Relaxed crystal structures

HgO2 (Pbca), relaxed in r2SCAN+D4:
{"group": "Pbca", "cell": {"a": 4.799, "b": 6.125, "c": 6.045}, "sites": [["Hg", "4a", 0, 0, 0], ["O", "8c", 0.0855, 0.0727, 0.4316]]}

HgTiO3 (R3c), relaxed in r2SCAN+D4:
{"group": "R3c", "cell": {"a": 5.385, "c": 13.657}, "sites": [["Hg", "6a", 0, 0, 0.256], ["Ti", "6a", 0, 0, 0.0092], ["O", "18b", 0.4153, -0.0009, 0.248]]}

HgNbO3 (P-31m), relaxed in r2SCAN+D4:
{"group": "P-31m", "cell": {"a": 5.292, "c": 7.473}, "sites": [["Hg", "2e", 0, 0, 0.1715], ["Nb", "2d", "1/3", "2/3", 0.5], ["O", "6k", 0.3743, 0, 0.3556]]}

HgTaO3 (P-31m), relaxed in r2SCAN+D4:
{"group": "P-31m", "cell": {"a": 5.296, "c": 7.491}, "sites": [["Hg", "2e", 0, 0, 0.171], ["Ta", "2d", "1/3", "2/3", 0.5], ["O", "6k", 0.3751, 0, 0.3559]]}

HgNbO3 (P-1), relaxed in r2SCAN+D4:
{"group": "P-1", "cell": {"a": 3.959, "b": 3.839, "c": 10.135, "alpha": 101.21, "beta": 86.87, "gamma": 90.32}, "sites": [["Hg", "2i", 0.3177, 0.1518, 0.4281], ["Nb", "2i", 0.0435, 0.322, 0.1355], ["O", "2i", -0.0294, 0.3951, 0.3247], ["O", "2i", 0.4992, 0.3226, 0.1343], ["O", "2i", -0.0051, 0.7947, 0.0862]]}

HgTiO3 (C2/m), relaxed in r2SCAN+D4:
{"group": "C2/m", "cell": {"a": 10.25, "b": 3.763, "c": 7.12, "beta": 91.09}, "sites": [["Hg", "4i", 0.1282, 0, 0.0986], ["Ti", "4i", 0.8537, 0, 0.4147], ["O", "4i", 0.0368, 0, 0.3449], ["O", "4i", 0.7968, 0, 0.1623], ["O", "4i", 0.3158, 0, 0.4465]]}

HgTiO3 (C2/m), relaxed in r2SCAN:
{"group": "C2/m", "cell": {"a": 10.276, "b": 3.778, "c": 7.131, "beta": 90.92}, "sites": [["Hg", "4i", 0.1283, 0, 0.0987], ["Ti", "4i", 0.8536, 0, 0.4148], ["O", "4i", 0.0371, 0, 0.3452], ["O", "4i", 0.7973, 0, 0.1626], ["O", "4i", 0.3157, 0, 0.4465]]}

HgZrO3 (C2/m), relaxed in r2SCAN+D4:
{"group": "C2/m", "cell": {"a": 10.848, "b": 4.022, "c": 7.39, "beta": 89.43}, "sites": [["Hg", "4i", 0.1314, 0, 0.1013], ["Zr", "4i", 0.8551, 0, 0.4064], ["O", "4i", 0.0429, 0, 0.3406], ["O", "4i", 0.7968, 0, 0.1482], ["O", "4i", 0.3144, 0, 0.4404]]}

HgNbO3 (C2/m), relaxed in r2SCAN+D4:
{"group": "C2/m", "cell": {"a": 9.949, "b": 3.847, "c": 9.387, "beta": 106.04}, "sites": [["Hg", "4i", 0.0225, 0, 0.1399], ["Nb", "4i", 0.8291, 0, 0.4044], ["O", "4i", 0.004, 0, 0.363], ["O", "4i", 0.7086, 0, 0.2266], ["O", "4i", 0.3094, 0, 0.4541]]}
